Relaxed surfaces of NaCuO2 (Pnnm)

Miller indices refer to the conventional cell with roughly a = 5.8 Å, b = 5.7 Å, c = 2.7 Å. A slab's termination, or an adsorbate's site, needn't be the most stable one. Unless it was free, the lattice is the bulk crystal's, which may come from another functional.

A (100) slab (6 Cu, 6 Na and 12 O atoms), relaxed in r2SCAN:
24
Lattice="2.7322 0 0 0 5.6455 0 0 0 30.8171" pbc="T T F"
O 0 4.511 7.523
Cu 1.366 5.575 8.076
Na 1.366 2.817 8.24
O 0 1 8.676
O 1.366 3.854 10.385
Na 0 0.054 10.985
Cu 0 2.873 11.11
O 1.366 1.855 11.788
O 0 4.67 13.204
Cu 1.366 0.013 13.926
Na 1.366 2.837 13.984
O 0 0.992 14.662
O 1.366 3.815 16.155
Na 0 0.014 16.834
Cu 0 2.836 16.891
O 1.366 1.847 17.613
O 0 4.677 19.029
Cu 1.366 0.051 19.707
Na 1.366 2.877 19.832
O 0 1.031 20.432
O 1.366 3.822 22.141
Na 0 5.64 22.578
Cu 0 2.752 22.741
O 1.366 1.689 23.294
